Relaxed structures: Fm-3m CdF2(111) on P63/mmc InGaO3(0001)

3 cells of CdF2(111) on 4 of InGaO3(0001), with [11-2] along [11-20]; the film is strained by +0.9% and +0.9% in the plane and −0.9% along its normal. The learned potential PET-MAD placed the film on the substrate, for up to three pairs of terminations. DFT then relaxed up to 6 Å on each side of the interface, with the rest of the substrate held and the rest of the film rigid, and the same atoms of each slab alone.

The interface (18 Cd, 36 F, 12 Ga, 12 In and 36 O atoms), relaxed in r2SCAN+rVV10:
114
Lattice="-6.643 0 0 3.3215 -5.753 0 0 0 50.4" pbc="T T F"
O -2.057 -3.109 6.614
O -3.718 -0.233 6.614
Ga -1.288 -4.582 7.315
Ga -2.949 -1.706 7.315
O -1.617 -4.769 9.096
O -3.278 -1.892 9.096
O 1.619 -4.818 9.179
O -0.042 -1.941 9.179
In 1.618 -2.9 10.134
In -0.043 -0.024 10.134
In 0.03 -5.734 10.29
In -1.631 -2.858 10.29
O -3.312 -3.828 11.221
O -4.972 -0.952 11.221
O -0.011 -3.84 11.298
O -1.672 -0.963 11.298
Ga -3.322 -3.835 13.215
Ga 0 -3.835 13.215
O -1.661 -2.877 13.215
O 1.661 -2.877 13.215
Ga -4.982 -0.959 13.215
Ga -1.661 -0.959 13.215
O -3.322 0 13.215
O 0 0 13.215
O -3.322 -3.835 15.17
O 0 -3.835 15.17
O -4.982 -0.959 15.17
O -1.661 -0.959 15.17
In -1.661 -2.877 16.222
In 1.661 -2.877 16.222
In -3.322 0 16.222
In 0 0 16.222
O -1.661 -4.794 17.273
O 1.661 -4.794 17.273
O -3.322 -1.918 17.273
O 0 -1.918 17.273
Ga -1.661 -4.794 19.229
Ga 1.661 -4.794 19.229
O -1.661 -2.877 19.229
O 1.661 -2.877 19.229
Ga -3.322 -1.918 19.229
Ga 0 -1.918 19.229
O -3.322 0 19.229
O 0 0 19.229
O 1.686 -4.778 21.148
O 0.025 -1.906 21.143
O -1.673 -4.799 21.218
O -3.334 -1.93 21.227
In -0.027 -0.016 22.148
In 1.636 -2.893 22.163
In 0.055 -5.721 22.304
In -1.603 -2.846 22.297
O 0.048 -3.808 23.253
O -5.01 -0.958 23.337
O -1.614 -0.934 23.257
O -3.31 -3.857 23.386
Ga -5.208 -1.073 25.115
Ga -3.537 -3.971 25.163
O -4.841 -2.774 25.747
O -3.208 -5.702 25.848
F -3.8 -0.175 25.955
F -2.177 -3.1 26.239
Cd -1.228 -0.752 27.422
Cd -1.029 -4.527 27.596
F 1.116 -4.64 27.773
Cd -4.422 -2.769 27.861
F -0.103 -2.43 28.228
F -3.257 -1.053 28.444
F -3.05 -4.541 28.459
F -0.926 -4.567 29.919
F -1.044 -0.721 29.954
F -4.462 -2.71 30.075
Cd -3.256 -4.616 30.726
Cd 0.015 -2.637 30.713
Cd -3.224 -0.724 30.722
F 1.169 -4.595 31.525
F -2.163 -2.684 31.456
F -5.45 -0.721 31.472
F -3.256 -4.584 33.022
F 0.065 -2.667 33.022
F -3.256 -0.749 33.022
Cd 1.172 -4.585 33.785
Cd -2.15 -2.667 33.785
Cd -5.471 -0.75 33.785
F -1.042 -4.585 34.549
F -4.363 -2.667 34.549
F -1.042 -0.749 34.549
F 1.173 -4.584 36.099
F -2.149 -2.667 36.099
F -5.47 -0.749 36.099
Cd -1.042 -4.585 36.862
Cd -4.364 -2.667 36.862
Cd -1.042 -0.75 36.862
F -3.256 -4.585 37.626
F 0.065 -2.667 37.626
F -3.256 -0.749 37.626
F -1.042 -4.588 39.16
F -4.364 -2.67 39.16
F -1.042 -0.752 39.16
Cd -3.256 -4.587 39.929
Cd 0.065 -2.67 39.929
Cd -3.256 -0.752 39.929
F 1.174 -4.586 40.676
F -2.148 -2.668 40.676
F -5.469 -0.751 40.676
F -3.257 -4.583 42.219
F 0.064 -2.665 42.219
F -3.257 -0.747 42.219
Cd 1.174 -4.583 42.998
Cd -2.148 -2.666 42.998
Cd -5.469 -0.748 42.998
F -1.042 -4.582 43.758
F -4.363 -2.665 43.758
F -1.042 -0.747 43.758

The strained slab of Fm-3m CdF2(111) alone (18 Cd and 36 F atoms), relaxed in r2SCAN+rVV10:
54
Lattice="-6.643 0 0 3.3215 -5.753 0 0 0 30.24" pbc="T T F"
F 1.204 -4.572 6.697
F -2.117 -2.654 6.697
F -5.438 -0.738 6.698
Cd -1.01 -4.572 7.458
Cd -4.331 -2.656 7.458
Cd -1.01 -0.737 7.457
F -3.224 -4.573 8.214
F 0.096 -2.654 8.213
F -3.224 -0.737 8.212
F -1.01 -4.574 9.763
F -4.331 -2.656 9.763
F -1.01 -0.738 9.763
Cd -3.224 -4.574 10.52
Cd 0.097 -2.656 10.52
Cd -3.224 -0.738 10.519
F 1.205 -4.573 11.276
F -2.117 -2.656 11.276
F -5.439 -0.739 11.276
F -3.225 -4.574 12.819
F 0.096 -2.656 12.819
F -3.225 -0.739 12.819
Cd 1.203 -4.575 13.582
Cd -2.119 -2.657 13.582
Cd -5.44 -0.739 13.582
F -1.011 -4.574 14.346
F -4.333 -2.657 14.346
F -1.011 -0.739 14.346
F 1.203 -4.574 15.895
F -2.118 -2.656 15.895
F -5.44 -0.739 15.895
Cd -1.012 -4.575 16.658
Cd -4.333 -2.657 16.658
Cd -1.012 -0.739 16.658
F -3.226 -4.574 17.422
F 0.096 -2.657 17.422
F -3.226 -0.739 17.422
F -1.012 -4.577 18.957
F -4.333 -2.659 18.957
F -1.012 -0.742 18.957
Cd -3.226 -4.577 19.726
Cd 0.096 -2.659 19.726
Cd -3.226 -0.741 19.726
F 1.205 -4.576 20.473
F -2.117 -2.658 20.473
F -5.438 -0.74 20.473
F -3.226 -4.572 22.016
F 0.095 -2.655 22.016
F -3.226 -0.737 22.016
Cd 1.204 -4.573 22.795
Cd -2.117 -2.655 22.795
Cd -5.439 -0.738 22.795
F -1.011 -4.572 23.555
F -4.332 -2.655 23.555
F -1.011 -0.737 23.555
